Relaxed point defects in Ti3V3C5 (Cm)

Each is one defect in a periodic cell, named by the atoms that it adds and removes. Nearby atoms may have rearranged, and its site needn't be the most stable one. Unless it was free, the lattice is the bulk crystal's, which may come from another functional.

Cu in place of one Ti atom (C40CuTi23V24), relaxed in r2SCAN:
88
Lattice="3.4888 0 -9.7788 -10.4148 0 0.002 3.463 8.9594 4.8884" pbc="T T T"
Ti -3.442 1.576 -8.571
Ti 1.823 1.596 -8.55
Ti -6.137 0.039 -8.478
C -7.782 0.02 -7.296
C 0.003 1.481 -7.295
C -2.612 2.992 -7.301
C 2.583 3.019 -7.263
C -5.181 4.509 -7.264
C 0.016 4.479 -7.29
C -5.191 1.452 -7.233
V 1.045 0.004 -6.209
V -1.826 1.636 -6.159
V -7.03 1.667 -6.17
V -4.44 2.823 -6.17
V -1.57 4.481 -6.207
V 3.662 4.484 -6.203
V 0.785 6.122 -6.154
V 0.763 2.838 -6.136
V -4.409 6.126 -6.138
C -3.459 1.49 -4.943
C 1.743 1.493 -4.944
C -6.063 2.99 -4.947
C -0.864 2.984 -4.942
C -0.855 5.974 -4.946
C 4.354 5.977 -4.941
C -3.454 7.48 -4.943
C 1.748 7.463 -4.948
Ti -5.15 1.567 -3.679
Ti 0.055 1.56 -3.67
Ti -2.551 2.914 -3.673
Ti 2.662 2.907 -3.674
Ti 2.658 6.041 -3.675
Ti -2.551 6.051 -3.683
Ti 0.054 7.393 -3.677
Ti 5.263 7.403 -3.676
Ti -2.675 0 -3.587
Ti -5.278 4.486 -3.586
Ti -0.074 4.478 -3.587
Ti 2.53 8.958 -3.586
C -4.323 0 -2.404
C -6.934 1.48 -2.412
C -1.737 1.48 -2.409
C -4.335 2.995 -2.407
C 0.868 2.999 -2.391
C -6.921 4.48 -2.408
C -1.723 4.485 -2.406
C -4.335 5.97 -2.406
C 0.869 5.962 -2.41
C -1.734 7.479 -2.405
C 3.474 7.476 -2.406
C 0.887 8.955 -2.406
V -5.907 0.005 -1.316
V -3.55 1.631 -1.258
V -6.138 2.835 -1.275
V -0.946 2.82 -1.254
V -3.304 4.48 -1.313
V 1.922 4.461 -1.311
V -6.162 6.116 -1.261
V -0.956 6.104 -1.26
V -3.56 7.323 -1.265
V 1.648 7.311 -1.264
V -0.686 8.941 -1.309
V -8.774 1.655 -1.234
C -5.212 1.492 -0.054
C -0.019 1.499 -0.074
C -7.793 3.002 -0.081
C -2.589 2.989 -0.05
C -2.601 5.972 -0.06
C 2.602 5.958 -0.053
C -5.202 7.466 -0.058
C 0.007 7.457 -0.052
Ti -4.299 2.908 1.215
Cu 0.914 2.916 1.21
Ti -4.295 6.04 1.213
Ti 0.911 6.03 1.222
Ti -1.686 7.392 1.21
Ti 3.516 7.384 1.207
Ti -7.055 4.468 1.314
Ti -1.814 4.476 1.317
Ti -4.421 8.957 1.295
C -6.083 5.958 2.482
C -0.868 5.956 2.482
C -3.477 7.474 2.478
C 1.733 7.474 2.48
C -6.065 8.955 2.483
V -5.302 7.33 3.623
V -0.096 7.325 3.631
V 2.76 8.941 3.556

Cu in place of one V atom (C40CuTi24V23), relaxed in r2SCAN:
88
Lattice="3.4888 0 -9.7788 -10.4148 0 0.002 3.463 8.9594 4.8884" pbc="T T T"
Ti 1.808 1.561 -8.56
Ti -0.939 0.001 -8.47
Ti -3.408 1.591 -8.522
C -2.586 0.013 -7.286
C -5.215 1.433 -7.321
C 0.023 1.48 -7.297
C -2.526 3.022 -7.326
C 2.632 2.997 -7.29
C 0.04 4.48 -7.297
V -4.173 0.032 -6.196
V -1.822 1.652 -6.163
V 0.795 2.835 -6.152
V -1.55 4.463 -6.226
V 3.662 4.482 -6.218
V -4.428 6.105 -6.167
V 0.785 6.115 -6.154
V -6.999 1.655 -6.131
Cu -4.371 2.928 -6.123
C -0.856 2.99 -4.95
C -3.424 1.467 -4.928
C 1.75 1.49 -4.943
C -6.124 2.998 -4.918
C -0.854 5.974 -4.943
C 4.35 5.967 -4.949
C -3.459 7.463 -4.943
C 1.742 7.466 -4.944
Ti -5.151 1.568 -3.703
Ti 0.044 1.561 -3.674
Ti -2.554 2.897 -3.693
Ti -2.556 6.025 -3.684
Ti 2.651 6.044 -3.679
Ti 0.05 7.393 -3.67
Ti 5.257 7.378 -3.684
Ti -7.888 0 -3.579
Ti 2.63 2.912 -3.644
Ti -5.3 4.468 -3.597
Ti -0.072 4.479 -3.586
Ti -2.688 8.94 -3.588
C -9.535 0 -2.396
C -4.332 0.003 -2.402
C -6.946 1.481 -2.397
C -1.732 1.483 -2.404
C -4.34 2.992 -2.425
C 0.865 2.99 -2.399
C -6.937 4.478 -2.395
C -1.722 4.479 -2.403
C -4.339 5.956 -2.408
C 0.867 5.968 -2.408
C -1.739 7.463 -2.411
C 3.473 7.473 -2.412
C -4.335 8.943 -2.404
V -5.909 0 -1.305
V -0.702 0 -1.307
V -3.563 1.63 -1.272
V -6.17 2.834 -1.258
V -0.955 2.843 -1.261
V -3.304 4.475 -1.314
V 1.898 4.488 -1.302
V -6.171 6.11 -1.263
V -0.957 6.113 -1.256
V -3.566 7.316 -1.267
V 1.645 7.334 -1.267
V 4.504 8.955 -1.316
V -8.77 1.64 -1.247
C -5.206 1.491 -0.054
C -2.592 2.98 -0.058
C -2.603 5.969 -0.058
C 2.606 5.977 -0.056
C -5.205 7.463 -0.054
C 0 7.475 -0.057
C 0.009 1.493 -0.046
C -7.808 2.99 -0.036
Ti -4.264 2.907 1.193
Ti -4.294 6.047 1.211
Ti 0.902 6.061 1.196
Ti -1.696 7.397 1.213
Ti 3.514 7.4 1.208
Ti 0.933 2.893 1.254
Ti -7.026 4.491 1.308
Ti -1.807 4.479 1.305
Ti 0.794 8.948 1.328
C 1.726 4.551 2.458
C -6.084 5.959 2.486
C -0.876 5.966 2.483
C -3.481 7.473 2.484
C 1.725 7.478 2.481
V -5.312 7.317 3.631
V -0.1 7.323 3.629

Cu in place of one C atom (C39CuTi24V24), relaxed in r2SCAN:
88
Lattice="3.4888 0 -9.7788 -10.4148 0 0.002 3.463 8.9594 4.8884" pbc="T T T"
Ti 1.803 1.549 -8.561
Ti -3.41 1.554 -8.57
Ti -6.141 0.004 -8.473
Ti -0.935 0 -8.472
C -7.788 0 -7.29
C -5.183 1.474 -7.301
C 0.016 1.49 -7.292
C -2.589 2.984 -7.298
C 2.63 3.007 -7.295
C -5.142 4.466 -7.286
C 0.011 4.489 -7.303
V 1.041 0.012 -6.201
V -7.018 1.605 -6.153
V -1.803 1.628 -6.151
V -4.367 2.811 -6.159
V 0.806 2.882 -6.162
V -1.586 4.474 -6.206
V -4.422 6.111 -6.159
V 3.805 4.328 -6.078
V 0.599 6.164 -6.065
C 1.75 1.502 -4.952
C 4.369 5.958 -4.952
C 1.73 7.472 -4.959
C -3.442 1.481 -4.943
C -6.01 2.936 -4.913
C -0.854 2.992 -4.95
C -0.923 5.992 -4.919
C -3.468 7.475 -4.935
Ti -5.135 1.547 -3.666
Ti 0.057 1.571 -3.681
Ti -2.544 2.908 -3.676
Ti 2.666 2.91 -3.674
Ti -2.573 6.046 -3.661
Ti 2.657 6.041 -3.734
Ti 5.257 7.399 -3.679
Ti -7.894 0.008 -3.59
Ti -5.262 4.476 -3.55
Ti -0.082 4.481 -3.582
Ti 0.037 7.406 -3.641
C -9.541 0.009 -2.405
C -6.942 1.482 -2.402
C -1.723 1.493 -2.419
C -4.334 2.99 -2.406
C 0.871 2.998 -2.412
C -6.929 4.479 -2.406
C -1.732 4.478 -2.404
C -4.345 5.967 -2.4
C 0.872 5.961 -2.418
C -1.74 7.472 -2.405
C 3.471 7.475 -2.408
C 0.886 8.958 -2.404
V -0.712 0.01 -1.309
V -8.769 1.641 -1.261
V -3.555 1.624 -1.26
V -6.164 2.833 -1.26
V -0.95 2.847 -1.268
V -3.33 4.475 -1.332
V 1.898 4.481 -1.322
V -6.169 6.12 -1.276
V -3.562 7.326 -1.26
V 1.655 7.328 -1.291
V -0.7 8.945 -1.314
V -0.957 6.096 -1.244
C -5.211 1.496 -0.054
C 0.003 1.499 -0.054
C -7.807 2.985 -0.058
C -2.631 2.957 -0.071
C -2.614 5.97 -0.062
C 2.629 5.983 -0.069
C -5.209 7.473 -0.063
C 0.013 7.461 -0.056
Ti 0.994 6.053 1.14
Ti -1.751 7.513 1.106
Ti -4.319 2.907 1.221
Ti 0.915 2.931 1.222
Ti -1.895 4.388 1.154
Ti -4.297 6.052 1.219
Ti 3.526 7.408 1.209
Ti -7 4.472 1.29
Ti 0.794 8.954 1.293
C -6.094 5.969 2.476
C -3.514 7.501 2.493
C 1.74 7.482 2.469
C -0.855 8.955 2.482
Cu -0.92 5.842 2.656
V -5.357 7.349 3.624
V -2.446 8.954 3.571
V 0.039 7.577 3.747
